Relaxed point defects in TaRbW4S10 (Amm2)

Each is one defect in a periodic cell, named by the atoms that it adds and removes. Nearby atoms may have rearranged, and its site needn't be the most stable one. Unless it was free, the lattice is the bulk crystal's, which may come from another functional.

Rb in place of one Ta atom (Rb4S30Ta2W12, charge +2), relaxed in r2SCAN+rVV10:
48
Lattice="8.5352 0 5.5532 0 8.0093 8.3298 0 -8.0093 8.3298" pbc="T T T"
S 1.668 -0.001 2.265
W 0.004 -1.567 2.926
W 0.006 1.568 2.925
S 1.587 -1.63 4.706
S 1.587 1.632 4.704
W 0.003 -3.17 5.543
Rb 4.409 0.005 5.488
W 0.002 3.172 5.543
Ta 0.006 0.001 5.624
S 1.583 -3.074 7.374
S 1.584 3.074 7.375
S 1.58 0 7.499
S 6.878 0.001 7.818
W 0.002 -4.628 8.186
W 0.001 4.628 8.184
W 0.002 -1.594 8.362
W 0.002 1.595 8.363
S 6.946 -4.673 10.027
S 6.948 4.675 10.023
S 1.523 -4.931 10.075
S 1.519 4.928 10.075
S 1.563 -1.65 10.192
S 1.562 1.652 10.193
S 6.959 -1.628 10.257
S 6.958 1.631 10.255
Rb 4.237 0.007 11.179
S 6.887 -5.995 12.678
S 6.887 5.995 12.676
S 1.583 -3.329 12.801
S 1.583 3.328 12.802
S 6.956 -3.075 12.926
S 6.955 3.074 12.927
S 1.494 0 13.093
S 6.969 0 13.054
S 1.646 -2.014 15.45
S 1.647 2.016 15.449
S 7.019 -4.935 15.628
S 7.017 4.935 15.627
S 6.963 -1.651 15.741
S 6.962 1.652 15.742
W 8.534 -3.294 16.583
Rb 0.005 0 16.601
Rb 4.162 -0.002 16.65
W 8.531 3.295 16.586
Ta 8.527 0.002 16.664
S 7.017 0 18.638
W 8.529 -1.836 19.3
W 8.526 1.837 19.3

Rb in place of one Ta atom (Rb4S30Ta2W12, charge +1, atomic moments summing to 0.9 μB), relaxed in r2SCAN+rVV10:
48
Lattice="8.5352 0 5.5532 0 8.0093 8.3298 0 -8.0093 8.3298" pbc="T T T"
S 1.647 -0.002 2.214
W 0.004 -1.577 2.898
W 0.004 1.577 2.897
S 1.584 -1.63 4.69
S 1.584 1.63 4.688
W 0.002 -3.164 5.547
Rb 4.405 0.004 5.474
W 0.002 3.167 5.547
Ta 0.005 0.001 5.611
S 1.577 -3.07 7.381
S 1.577 3.069 7.382
S 1.583 0 7.485
S 6.897 0.001 7.766
W 0.001 -4.629 8.208
W 0.002 4.63 8.207
W 0.002 -1.58 8.358
W 0.001 1.58 8.359
S 6.951 -4.674 10.042
S 6.953 4.675 10.039
S 1.526 -4.897 10.086
S 1.524 4.894 10.088
S 1.562 -1.643 10.195
S 6.96 -1.627 10.24
S 1.561 1.643 10.195
S 6.961 1.63 10.24
Rb 4.242 0.012 11.158
S 6.882 -5.988 12.692
S 6.884 5.99 12.691
S 1.579 -3.33 12.815
S 1.579 3.328 12.816
S 6.961 -3.069 12.933
S 6.961 3.07 12.934
S 6.964 0 13.041
S 1.495 -0.001 13.101
S 1.652 -2.019 15.466
S 1.653 2.023 15.463
S 7.013 -4.901 15.64
S 7.012 4.9 15.64
S 6.963 -1.643 15.745
S 6.962 1.644 15.746
W 8.533 -3.287 16.593
Rb 0.006 0.002 16.554
W 8.531 3.287 16.595
Rb 4.161 0 16.655
Ta 8.528 0.001 16.676
S 7.021 0 18.649
W 8.531 -1.838 19.318
W 8.529 1.839 19.318

Rb in place of one Ta atom (Rb4S30Ta2W12, charge -1, atomic moments summing to 0.9 μB), loosely relaxed in r2SCAN+rVV10:
48
Lattice="8.5352 0 5.5532 0 8.0093 8.3298 0 -8.0093 8.3298" pbc="T T T"
S 1.63 -0.002 2.184
W 0.003 -1.59 2.883
W 0.003 1.587 2.884
S 1.585 -1.632 4.683
S 1.584 1.631 4.682
Rb 4.411 0.005 5.444
W 0.002 -3.163 5.553
Ta 0.004 0 5.603
W 0.003 3.165 5.554
S 1.569 -3.077 7.389
S 1.57 3.076 7.391
S 1.589 0 7.471
S 6.909 0 7.738
W -0.001 -4.649 8.229
W 0.003 4.651 8.232
W 0.001 -1.568 8.345
W 0.001 1.569 8.347
S 1.527 -4.877 10.102
S 6.961 -4.687 10.059
S 6.963 4.688 10.058
S 1.528 4.87 10.106
S 1.561 -1.643 10.186
S 6.959 -1.631 10.234
S 1.56 1.641 10.187
S 6.96 1.634 10.235
Rb 4.241 0.014 11.113
S 6.877 -6.006 12.713
S 6.883 6.011 12.715
S 1.572 -3.319 12.833
S 1.571 3.317 12.833
S 6.968 -3.076 12.941
S 6.97 3.078 12.943
S 6.955 0.001 13.026
S 1.508 -0.001 13.068
S 1.654 -1.995 15.492
S 1.658 2.002 15.486
S 7.009 -4.879 15.657
S 6.963 -1.641 15.738
S 6.964 1.64 15.739
S 7.009 4.876 15.657
Rb 0.001 0.006 16.543
W 8.533 -3.282 16.596
Rb 4.154 0.001 16.647
W 8.531 3.282 16.598
Ta 8.529 -0.001 16.681
S 7.015 -0.001 18.62
W 8.534 -1.81 19.33
W 8.532 1.811 19.329

Rb in place of one Ta atom (Rb4S30Ta2W12, charge -3, atomic moments summing to 0.8 μB), loosely relaxed in r2SCAN+rVV10:
48
Lattice="8.5352 0 5.5532 0 8.0093 8.3298 0 -8.0093 8.3298" pbc="T T T"
S 1.686 -0.002 2.207
W 0.001 -1.599 2.892
W 0.002 1.599 2.892
S 1.586 -1.635 4.683
S 1.584 1.634 4.681
Rb 4.412 0.004 5.43
W 0.003 -3.168 5.558
Ta 0.002 0 5.595
W 0.002 3.171 5.561
S 1.578 -3.102 7.383
S 1.579 3.101 7.385
S 1.585 0 7.461
S 6.85 0.001 7.758
W 0.001 -4.662 8.241
W 0.002 4.663 8.241
W 0 -1.583 8.325
S 1.522 -4.877 10.112
S 6.97 -4.709 10.072
S 6.972 4.71 10.069
S 1.521 4.873 10.114
S 1.562 -1.649 10.167
S 6.955 -1.636 10.233
S 1.56 1.648 10.168
S 6.958 1.639 10.234
Rb 4.243 0.019 11.066
S 6.874 -6.059 12.729
S 6.875 6.059 12.729
S 1.564 -3.3 12.844
S 1.564 3.297 12.844
S 6.959 -3.102 12.934
S 6.958 3.102 12.937
S 1.518 -0.003 13.022
S 6.954 0 13.017
W 0 -1.77 13.782
W 0 1.769 13.78
W 8.534 1.584 13.879
S 1.666 -1.948 15.506
S 1.666 1.949 15.504
S 7.015 -4.877 15.665
S 6.964 -1.645 15.721
S 6.964 1.645 15.723
S 7.014 4.877 15.665
W 8.534 -3.279 16.595
Rb 0.002 0.001 16.634
Rb 4.148 0.01 16.65
W 8.531 3.28 16.597
Ta 8.531 -0.001 16.663
S 7.012 -0.002 18.575

Rb in place of one W atom (Rb4S30Ta3W11, charge +1), relaxed in r2SCAN+rVV10:
48
Lattice="8.5352 0 5.5532 0 8.0093 8.3298 0 -8.0093 8.3298" pbc="T T T"
Ta 0.02 -0.027 0.06
S 1.574 -0.002 1.957
W 0.008 1.684 2.709
W 0.004 -1.633 2.814
S 1.576 1.755 4.516
S 1.5 -1.676 4.707
Rb 4.259 -0.064 5.469
W 0.018 3.299 5.594
S 1.62 -3.539 7.163
S 1.651 0.363 7.238
S 1.602 3.335 7.411
S 6.977 0.001 7.495
W 0.026 4.825 8.392
S 6.956 -4.963 10.044
S 1.517 -4.7 10.1
S 1.506 1.545 10.075
S 6.98 1.779 10.06
S 1.579 4.802 10.228
S 7.025 -1.676 10.255
S 6.964 4.82 10.315
S 1.646 -1.677 10.524
Rb 4.277 0.052 10.882
W 8.53 -3.453 10.992
Ta 8.53 0.189 11.021
W 0.005 3.163 11.051
W 0 -3.185 11.303
S 6.858 -3.615 12.675
S 6.825 0.445 12.747
S 1.589 3.062 12.831
S 6.967 -6.511 12.933
S 6.966 3.364 12.962
S 6.992 6.371 13.009
S 1.606 -3.193 13.067
S 1.602 -0.03 13.082
W 8.532 1.791 13.745
W 8.531 -4.94 13.761
Rb 8.396 -1.59 13.85
W 0.013 1.552 13.882
W 0.027 -1.63 13.966
S 7.021 1.546 15.628
S 7.019 -4.7 15.656
S 1.586 1.525 15.707
S 1.604 -1.632 15.79
S 6.98 4.805 15.765
S 6.828 -1.677 16.169
Rb 4.276 0.138 16.747
Ta 8.532 -0.06 16.822
S 6.969 -0.036 18.666

Rb in place of one W atom (Rb4S30Ta3W11, charge -1, atomic moments summing to 1.7 μB), relaxed in r2SCAN+rVV10:
48
Lattice="8.5352 0 5.5532 0 8.0093 8.3298 0 -8.0093 8.3298" pbc="T T T"
Ta 0.017 -0.036 0.049
S 1.574 -0.003 1.946
W 0.006 1.683 2.711
W 0.003 -1.632 2.809
S 1.569 1.75 4.521
S 1.5 -1.667 4.689
Rb 4.25 -0.033 5.461
W 0.014 3.293 5.596
S 1.624 -3.527 7.17
S 1.658 0.336 7.239
S 1.597 3.32 7.413
S 6.973 0 7.486
W 0.021 4.829 8.38
S 6.969 -4.953 10.053
S 1.523 -4.721 10.115
S 1.517 1.565 10.096
S 6.981 1.769 10.067
S 7.026 -1.668 10.236
S 1.577 4.806 10.215
S 6.965 4.818 10.301
S 1.649 -1.664 10.516
Rb 4.278 0.049 10.904
W 8.531 -3.433 11.007
Ta 8.529 0.175 11.036
W 0.004 3.168 11.043
W 0.001 -3.201 11.285
S 6.865 -3.588 12.689
S 6.826 0.402 12.758
S 1.576 3.07 12.836
S 6.967 -6.5 12.941
S 6.963 3.343 12.965
S 6.982 6.37 12.998
S 1.599 -3.196 13.059
S 1.599 -0.026 13.078
W 8.533 -4.923 13.783
W 8.531 1.774 13.771
Rb 8.429 -1.597 13.862
W 0.012 1.545 13.891
W 0.022 -1.627 13.958
S 7.016 -4.721 15.67
S 1.586 1.528 15.717
S 7.012 1.568 15.652
S 1.602 -1.635 15.779
S 6.978 4.808 15.756
S 6.835 -1.664 16.144
Rb 4.28 0.119 16.725
Ta 8.533 -0.039 16.804
S 6.967 -0.03 18.658

Rb in place of one W atom (Rb4S30Ta3W11, charge -3, atomic moments summing to 1.6 μB), relaxed in r2SCAN+rVV10:
48
Lattice="8.5352 0 5.5532 0 8.0093 8.3298 0 -8.0093 8.3298" pbc="T T T"
Ta 0.01 -0.031 0.041
S 1.576 -0.015 1.939
W 0.002 1.665 2.717
W 0.003 -1.637 2.81
S 1.566 1.751 4.53
S 1.506 -1.656 4.687
Rb 4.248 -0.005 5.442
W 0.007 3.307 5.596
S 1.66 -3.512 7.201
S 1.705 0.365 7.24
S 1.596 3.327 7.409
S 6.966 -0.014 7.483
W 0.013 4.828 8.376
S 6.963 -4.936 10.08
S 1.527 -4.765 10.118
S 1.514 1.558 10.109
S 6.978 1.759 10.082
S 7.028 -1.654 10.237
S 1.571 4.796 10.216
S 6.954 4.821 10.271
S 1.664 -1.671 10.498
Rb 4.273 0.031 10.931
W 8.534 -3.414 11.026
Ta 8.534 0.165 11.035
W 0.002 3.162 11.062
S 6.852 -3.543 12.738
S 6.807 0.4 12.774
S 6.969 -6.478 12.942
S 1.578 3.078 12.859
S 1.594 -3.192 13.036
S 6.955 3.341 12.962
S 6.975 6.373 12.992
S 1.594 -0.027 13.074
W 8.533 -4.907 13.82
Rb 8.486 -1.568 13.833
W 8.534 1.787 13.776
W 0.013 -1.626 13.944
W 0.006 1.548 13.889
S 7.008 -4.767 15.673
S 1.576 1.542 15.717
S 7.017 1.563 15.663
S 1.591 -1.632 15.77
S 6.976 4.799 15.762
S 6.835 -1.669 16.087
Rb 4.287 0.104 16.689
W 8.532 -3.251 16.814
Ta 8.531 -0.063 16.797
S 6.957 -0.029 18.645

Rb in place of one W atom (Rb4S30Ta3W11, charge -5), relaxed in r2SCAN+rVV10:
48
Lattice="8.5352 0 5.5532 0 8.0093 8.3298 0 -8.0093 8.3298" pbc="T T T"
S 1.576 -0.001 1.913
W 0.002 1.685 2.705
W 0 -1.632 2.78
S 1.571 1.743 4.518
S 1.509 -1.657 4.639
Rb 4.227 -0.009 5.425
Ta 0.003 0.137 5.454
W 0.006 3.297 5.585
S 1.68 -3.522 7.171
S 1.716 0.325 7.24
S 1.603 3.3 7.392
S 6.963 0.002 7.461
W 0.001 1.777 8.234
W 0.009 4.806 8.341
Ta 0.004 7.983 8.347
S 6.949 -4.93 10.07
S 1.516 -4.744 10.087
S 1.52 1.582 10.108
S 6.975 1.749 10.072
S 7.023 -1.647 10.189
S 1.57 4.795 10.188
S 6.946 4.815 10.261
S 1.689 -1.665 10.495
Rb 4.282 0.049 10.934
W 8.529 -3.392 10.973
S 6.84 -3.532 12.72
S 6.812 0.343 12.78
S 1.579 3.081 12.85
S 6.953 -6.481 12.918
S 6.945 3.307 12.944
S 1.598 -3.195 13.031
S 1.588 -0.026 13.046
S 6.971 6.365 12.975
W 8.531 -4.911 13.772
Rb 8.513 -1.606 13.84
W 0.007 -1.63 13.922
S 7.019 -4.744 15.645
S 1.579 1.535 15.689
S 7.009 1.588 15.657
S 6.969 4.8 15.733
S 1.584 -1.638 15.753
S 6.82 -1.666 16.063
W 8.533 3.161 16.607
Rb 4.297 0.112 16.651
W 8.534 -3.235 16.82
Ta 8.529 -0.018 16.762
S 6.949 -0.03 18.613
W 8.534 1.538 19.427

Rb in place of one W atom (Rb4S30Ta3W11, charge -2, atomic moments summing to 0.8 μB), relaxed in r2SCAN+rVV10:
48
Lattice="8.5352 0 5.5532 0 8.0093 8.3298 0 -8.0093 8.3298" pbc="T T T"
S 1.577 -0.018 1.946
W 0.004 1.666 2.716
W 0.004 -1.638 2.815
S 1.566 1.753 4.525
S 1.501 -1.663 4.699
Rb 4.252 -0.018 5.44
W 0.01 3.305 5.596
S 1.613 -3.51 7.204
S 1.687 0.372 7.229
S 1.598 3.331 7.41
S 6.969 -0.016 7.487
W 0.017 4.832 8.379
Ta 0.015 7.968 8.377
S 6.968 -4.95 10.068
S 1.532 -4.76 10.127
S 1.514 1.561 10.102
S 6.982 1.768 10.072
S 7.029 -1.664 10.247
S 1.574 4.8 10.219
S 6.964 4.821 10.276
S 1.646 -1.668 10.49
Rb 4.271 0.031 10.901
W 8.533 -3.433 11.032
Ta 8.53 0.179 11.038
W 0.003 3.164 11.053
S 6.885 -3.561 12.731
S 6.805 0.426 12.753
S 1.577 3.069 12.848
S 6.974 -6.494 12.947
S 1.592 -3.193 13.037
S 6.957 3.352 12.963
S 6.979 6.371 12.993
S 1.601 -0.029 13.076
W 8.533 -4.912 13.82
Rb 8.452 -1.539 13.832
W 8.531 1.79 13.772
W 0.019 -1.625 13.948
W 0.011 1.541 13.89
S 7.005 -4.763 15.682
S 1.578 1.531 15.723
S 7.015 1.564 15.658
S 1.598 -1.635 15.772
S 6.977 4.803 15.762
S 6.844 -1.67 16.102
Rb 4.284 0.099 16.702
W 8.534 -3.237 16.807
Ta 8.533 -0.056 16.802
S 6.96 -0.032 18.651

Rb in place of one W atom (Rb4S30Ta3W11, charge -4, atomic moments summing to 0.7 μB), loosely relaxed in r2SCAN+rVV10:
48
Lattice="8.5352 0 5.5532 0 8.0093 8.3298 0 -8.0093 8.3298" pbc="T T T"
S 1.573 -0.005 1.914
W 0.001 1.68 2.695
W 0 -1.632 2.782
S 1.564 1.747 4.509
S 1.506 -1.657 4.65
Rb 4.231 -0.004 5.43
Ta -0.001 0.152 5.467
W 0.005 3.3 5.582
S 1.664 -3.529 7.165
S 1.689 0.332 7.231
S 1.597 3.31 7.392
S 6.963 -0.002 7.461
W 0.008 4.818 8.344
Ta 0.004 7.979 8.347
S 6.961 -4.936 10.057
S 1.521 -4.746 10.09
S 1.522 1.581 10.099
S 6.978 1.754 10.063
S 7.024 -1.652 10.201
S 1.569 4.801 10.186
S 6.949 4.816 10.26
S 1.679 -1.662 10.501
Rb 4.28 0.051 10.94
W 8.532 -3.406 10.991
S 6.856 -3.544 12.71
S 6.835 0.35 12.772
S 1.571 3.076 12.836
S 6.954 -6.485 12.92
S 6.948 3.319 12.944
S 1.596 -3.195 13.031
S 6.969 6.368 12.972
S 1.589 -0.027 13.051
W 8.532 -4.919 13.781
Rb 8.51 -1.611 13.849
W 8.534 1.777 13.781
W 0.008 -1.629 13.925
W 0.001 1.536 13.877
S 7.014 -4.746 15.647
S 1.581 1.53 15.693
S 7.007 1.585 15.651
S 6.97 4.804 15.733
S 1.586 -1.636 15.751
S 6.833 -1.662 16.072
W 8.534 3.165 16.588
Rb 4.293 0.104 16.663
W 8.534 -3.236 16.814
Ta 8.531 -0.02 16.765
S 6.953 -0.029 18.618

Rb in place of one W atom (Rb4S30Ta3W11, charge +2, atomic moments summing to 0.6 μB), relaxed in r2SCAN+rVV10:
48
Lattice="8.5352 0 5.5532 0 8.0093 8.3298 0 -8.0093 8.3298" pbc="T T T"
S 1.626 0.005 1.957
W 0.082 -1.634 2.811
W 0.064 1.648 2.785
S 1.628 1.678 4.614
S 1.628 -1.665 4.658
Rb 4.346 -0.024 5.374
W 0.134 -3.327 5.525
Ta 0.098 0.054 5.603
W 0.07 3.236 5.608
S 1.655 -3.258 7.367
S 1.675 0.076 7.422
S 1.656 3.243 7.418
S 7.054 -0.002 7.475
W 0.127 -4.83 8.322
W 0.072 1.669 8.273
W 0.101 4.803 8.381
Rb 4.313 -0.067 9.637
S 1.588 1.601 10.147
S 7.067 -4.86 10.178
S 1.615 -4.768 10.205
S 1.538 -1.694 10.194
S 7.054 1.663 10.197
S 1.653 4.803 10.214
S 7.11 -1.681 10.251
S 7.04 4.81 10.268
W 0.089 3.212 11.119
W 0.032 -3.194 11.197
Ta 0.044 -0.064 11.155
S 1.695 3.139 12.918
S 7.081 -6.368 12.952
S 1.613 -3.228 12.99
S 7.264 -3.173 12.969
S 1.658 -0.017 13.001
S 7.066 0.078 13.008
S 7.05 3.264 12.985
S 7.084 6.376 12.989
Rb 4.428 -1.912 13.78
W 0.101 -1.627 13.934
W 0.119 1.618 13.903
S 7.066 -4.772 15.716
S 1.687 1.616 15.725
S 7.079 1.628 15.7
S 1.674 -1.627 15.774
S 7.061 4.803 15.76
S 6.942 -1.654 15.906
Ta 0.102 0.009 16.702
Rb 4.376 0.422 17.026
S 7.086 -0.006 18.639

Rb in place of one S atom (Rb4S29Ta3W12, charge -1), loosely relaxed in r2SCAN+rVV10:
48
Lattice="8.5352 0 5.5532 0 8.0093 8.3298 0 -8.0093 8.3298" pbc="T T T"
S 1.553 0.126 1.906
W 0.021 -1.593 2.777
S 1.578 -1.637 4.618
S 1.575 1.721 4.596
W 0.007 -3.221 5.56
Ta 0.02 0.018 5.551
Rb 4.271 -0.007 5.616
S 1.555 -3.248 7.439
S 1.546 3.203 7.419
S 1.559 -0.015 7.463
S 6.985 0.043 7.481
W 8.501 1.763 8.359
S 6.994 -4.806 10.171
Rb 3.469 -4.623 10.216
S 1.535 -1.802 10.185
S 6.999 -1.628 10.16
S 1.558 1.622 10.172
S 6.966 1.647 10.173
S 1.568 4.821 10.178
S 6.936 4.813 10.195
Ta 0.015 -0.047 11.113
Rb 4.256 0.086 11.097
W 0.01 3.226 11.111
W 8.512 3.24 11.147
S 6.938 -6.359 12.916
S 6.929 -3.176 12.902
S 1.57 -3.264 12.956
S 1.57 -0.017 13.018
S 6.982 -0.006 12.996
S 1.56 3.194 12.956
S 6.963 3.201 12.993
S 6.978 6.379 12.956
W 8.524 -1.664 13.841
Ta 8.519 -7.961 13.899
W 8.42 -4.739 13.885
W 0.002 1.618 13.886
W 8.533 1.614 13.889
W 8.53 4.788 13.909
S 6.886 -4.814 15.704
S 7.004 -1.714 15.725
S 1.53 -1.633 15.736
S 6.986 1.617 15.742
S 1.537 1.709 15.789
S 6.989 4.827 15.752
Rb 4.285 -0.243 16.506
W 8.486 -3.4 16.753
S 6.986 -0.007 18.542
W 8.532 -1.638 19.435

Rb in place of one S atom (Rb4S29Ta3W12, charge -3), loosely relaxed in r2SCAN+rVV10:
48
Lattice="8.5352 0 5.5532 0 8.0093 8.3298 0 -8.0093 8.3298" pbc="T T T"
S 1.579 0.086 1.907
W 0.022 -1.601 2.78
S 1.578 -1.637 4.63
S 1.605 1.683 4.564
W 0.018 -3.218 5.596
Ta 0.022 0.029 5.552
Rb 4.267 0.005 5.624
Ta 8.522 0.042 5.591
S 1.518 3.197 7.363
S 1.597 -3.224 7.451
S 1.559 -0.007 7.47
S 6.966 0.01 7.475
W 8.502 1.668 8.339
W 0 1.612 8.365
S 6.992 -4.8 10.186
Rb 3.297 -4.679 10.226
S 1.544 -1.763 10.19
S 7.003 -1.631 10.178
S 1.573 1.629 10.186
S 6.953 1.632 10.168
S 1.572 4.816 10.175
S 6.897 4.844 10.199
W 8.508 3.263 11.029
Ta 0.008 -0.03 11.113
Rb 4.266 0.049 11.114
W 0.012 3.226 11.118
S 6.94 -6.367 12.933
S 1.607 -3.223 12.917
S 6.916 -3.165 12.91
S 6.995 3.193 12.942
S 1.565 -0.009 13.021
S 6.989 0 12.999
S 1.567 3.198 12.963
S 6.984 6.376 12.959
W 8.526 -1.669 13.848
W 8.453 -4.713 13.853
W 0.008 1.623 13.907
W 8.529 4.779 13.909
S 6.943 -4.815 15.709
S 6.982 -1.684 15.712
S 1.526 -1.644 15.732
S 6.97 1.628 15.754
S 1.559 1.695 15.795
S 6.987 4.823 15.757
Rb 4.279 -0.26 16.563
W 8.471 -3.312 16.758
S 6.984 0.009 18.554
W 8.531 -1.639 19.426

Rb in place of one S atom (Rb4S29Ta3W12, charge -2, atomic moments summing to 0.8 μB), loosely relaxed in r2SCAN+rVV10:
48
Lattice="8.5352 0 5.5532 0 8.0093 8.3298 0 -8.0093 8.3298" pbc="T T T"
S 1.575 0.094 1.899
W 0.021 -1.599 2.777
S 1.579 -1.634 4.622
S 1.577 1.712 4.573
Ta 0.02 0.026 5.546
W 0.013 -3.217 5.569
Rb 4.265 0.02 5.605
S 1.572 -3.239 7.444
S 1.543 3.203 7.406
S 1.558 -0.01 7.462
S 6.97 0.013 7.469
W 8.501 1.687 8.323
S 6.996 -4.802 10.18
Rb 3.345 -4.664 10.217
S 1.536 -1.778 10.191
S 7 -1.628 10.167
S 1.56 1.624 10.176
S 6.966 1.656 10.174
S 1.57 4.815 10.18
S 6.924 4.823 10.215
Ta 0.009 -0.04 11.114
Rb 4.265 0.076 11.095
W 0.011 3.225 11.116
W 8.513 3.261 11.125
S 6.945 -6.363 12.925
S 1.58 -3.244 12.941
S 6.935 -3.176 12.909
S 1.567 -0.013 13.018
S 6.988 -0.004 12.995
S 1.563 3.197 12.96
S 6.97 3.202 12.98
S 6.981 6.378 12.96
W 8.528 -1.664 13.845
Ta 8.523 -7.966 13.906
W 8.447 -4.737 13.873
W 0.006 1.619 13.893
W 8.534 1.618 13.893
W 8.531 4.782 13.91
S 6.922 -4.815 15.71
S 6.991 -1.695 15.714
S 1.532 -1.64 15.734
S 6.982 1.622 15.745
S 1.553 1.698 15.788
S 6.989 4.821 15.755
Rb 4.285 -0.26 16.547
W 8.469 -3.341 16.764
S 6.984 0.001 18.55
W 8.531 -1.635 19.436

Ta in place of one Rb atom (Rb2S30Ta4W12, charge +2, atomic moments summing to 1.4 μB), loosely relaxed in r2SCAN+rVV10:
48
Lattice="8.5352 0 5.5532 0 8.0093 8.3298 0 -8.0093 8.3298" pbc="T T T"
S 1.617 -0.002 1.903
W 0.05 -1.649 2.767
W 0.048 1.645 2.766
S 1.584 -1.664 4.635
S 1.583 1.659 4.633
W 0.024 -3.244 5.575
Ta 0.024 -0.002 5.56
Rb 4.287 0.01 5.582
Ta 8.513 -0.003 5.565
W 0.024 3.241 5.576
S 1.569 -3.184 7.418
S 1.571 3.177 7.417
S 1.56 -0.004 7.464
S 7.019 -0.003 7.478
W 0.031 -4.778 8.363
W 0.033 4.773 8.362
S 1.591 -4.778 10.189
S 6.999 -4.82 10.189
S 7.019 -1.662 10.16
S 1.553 -1.641 10.166
S 1.551 1.636 10.165
S 7.02 1.659 10.16
S 1.591 4.77 10.19
S 7 4.815 10.188
Rb 4.292 0.01 11.032
W 0.008 -3.22 11.115
W 0.006 3.216 11.116
S 7.004 -6.357 12.947
S 1.572 -3.199 12.947
S 1.571 3.192 12.948
S 7.004 6.35 12.946
S 6.995 -3.217 12.963
S 1.584 -0.004 12.98
S 6.978 -0.002 12.992
S 6.995 3.212 12.964
W 0.025 -1.601 13.869
W 8.528 -1.619 13.89
W 0.025 1.596 13.87
W 8.528 1.615 13.888
S 6.996 -4.811 15.737
S 1.598 -1.656 15.72
S 6.957 -1.638 15.734
S 6.956 1.635 15.734
S 1.599 1.651 15.72
S 6.997 4.808 15.735
Ta 3.037 -0.004 16.642
Ta 8.53 -0.002 16.664
S 6.966 -0.003 18.551

Ta in place of one Rb atom (Rb2S30Ta4W12, charge +4), loosely relaxed in r2SCAN+rVV10:
48
Lattice="8.5352 0 5.5532 0 8.0093 8.3298 0 -8.0093 8.3298" pbc="T T T"
S 1.577 -0.004 1.862
W 0.004 -1.614 2.775
W 0.008 1.609 2.772
S 1.544 -1.651 4.62
S 1.541 1.649 4.62
Rb 4.25 0.021 5.584
S 1.53 -3.168 7.395
S 7.004 -0.001 7.421
S 1.524 3.16 7.395
S 1.504 -0.003 7.459
S 6.964 -1.648 10.145
S 6.965 1.644 10.141
S 1.541 -4.795 10.184
S 6.944 -4.793 10.18
S 1.516 -1.657 10.152
S 1.509 1.656 10.151
S 1.539 4.79 10.183
S 6.943 4.789 10.175
Rb 4.241 0.022 11.02
W 8.509 -3.23 11.101
Ta 0.028 -0.004 11.105
Ta 8.509 -0.002 11.093
W 8.503 3.227 11.101
S 1.534 -3.213 12.941
S 6.941 -3.214 12.931
S 1.538 3.206 12.94
S 6.935 3.208 12.933
S 6.981 -6.344 12.953
S 1.526 -0.004 13.008
S 6.928 -0.005 12.97
S 6.98 6.344 12.954
W 8.528 -4.746 13.885
W 8.468 -1.619 13.878
W 8.464 1.611 13.878
W 8.524 4.741 13.886
S 6.971 -4.837 15.722
S 1.553 -1.676 15.703
S 6.865 -1.65 15.725
S 6.87 1.645 15.731
S 1.561 1.662 15.702
S 6.967 4.835 15.723
Ta 0.015 0.002 16.628
W 8.494 -3.229 16.666
Ta 5.548 -0.003 16.676
W 8.489 3.231 16.67
S 6.909 0.005 18.552
W 8.504 -1.649 19.414
W 8.509 1.645 19.416

Ta in place of one Rb atom (Rb2S30Ta4W12, charge -2), loosely relaxed in r2SCAN+rVV10:
48
Lattice="8.5352 0 5.5532 0 8.0093 8.3298 0 -8.0093 8.3298" pbc="T T T"
S 1.871 -0.002 2.013
W 0.003 1.674 2.745
S 1.538 -1.676 4.615
S 1.542 1.665 4.617
Rb 4.279 0.004 5.413
S 1.538 -3.205 7.426
S 1.545 -0.005 7.444
S 7.071 0 7.394
S 1.532 3.197 7.426
W 8.53 -1.679 8.294
S 1.593 -4.793 10.192
S 6.972 -4.826 10.197
S 6.976 -1.656 10.163
S 1.544 -1.643 10.164
S 1.54 1.637 10.162
S 6.978 1.649 10.161
S 1.59 4.788 10.192
S 6.978 4.821 10.198
W 8.522 -3.251 11.135
Rb 4.27 0.018 11.112
Ta 8.529 -0.004 11.096
W 8.523 3.24 11.134
S 7.08 -6.419 12.988
S 1.536 -3.184 12.961
S 6.965 -3.222 12.962
S 1.593 -0.004 12.995
S 6.961 -0.006 12.989
S 1.532 3.172 12.956
S 6.965 3.216 12.963
S 7.074 6.414 12.985
W 8.51 -1.622 13.884
W 8.507 1.614 13.884
W 8.529 -4.778 13.968
W 8.527 4.781 13.97
S 1.849 -1.735 15.678
S 6.945 -1.634 15.733
S 6.943 1.626 15.733
S 1.857 1.745 15.668
S 6.96 -4.793 15.753
S 6.951 4.789 15.75
W 8.524 -3.22 16.672
Ta 0.187 -0.007 16.675
Ta 2.944 0.012 16.659
Ta 8.522 -0.003 16.672
W 8.518 3.218 16.668
S 6.932 -0.005 18.531
W 8.527 -1.556 19.41
W 8.524 1.552 19.406

Ta in place of one Rb atom (Rb2S30Ta4W12, charge -4, atomic moments summing to 1.1 μB), relaxed in r2SCAN+rVV10:
48
Lattice="8.5352 0 5.5532 0 8.0093 8.3298 0 -8.0093 8.3298" pbc="T T T"
S 1.911 -0.004 1.993
S 1.532 -1.665 4.608
S 1.52 1.672 4.601
Rb 4.261 -0.001 5.247
S 1.532 -3.22 7.432
S 1.558 0.001 7.437
S 7.016 -0.013 7.393
S 1.533 3.211 7.427
W 8.52 -1.669 8.285
W 8.515 1.651 8.269
S 1.594 -4.804 10.199
S 6.98 -4.831 10.205
S 6.967 -1.652 10.167
S 1.548 -1.646 10.168
S 1.554 1.639 10.165
S 6.967 1.649 10.159
S 1.598 4.797 10.194
S 6.969 4.83 10.196
W 8.527 -3.245 11.135
Rb 4.274 0.02 11.148
Ta 8.524 -0.001 11.097
W 8.516 3.249 11.137
S 7.05 -6.427 12.978
S 1.531 -3.176 12.965
S 6.977 -3.232 12.968
S 1.604 -0.01 12.996
S 6.961 -0.001 12.994
S 1.541 3.172 12.968
S 6.962 3.217 12.97
S 7.073 6.415 12.988
W 8.517 -1.614 13.884
W 8.518 1.618 13.886
W 8.528 -4.822 13.97
W 8.519 4.783 13.987
S 6.941 -4.791 15.749
S 1.867 -1.698 15.704
S 6.947 -1.628 15.729
S 6.952 1.63 15.732
S 1.845 1.692 15.703
S 6.942 4.782 15.76
W 8.517 -3.222 16.671
Ta 0.164 0.012 16.702
Ta 3.062 0.014 16.693
Ta 8.524 0.003 16.676
W 8.526 3.216 16.675
S 6.932 0.006 18.527
W 8.518 -1.545 19.406
W 8.532 1.542 19.423
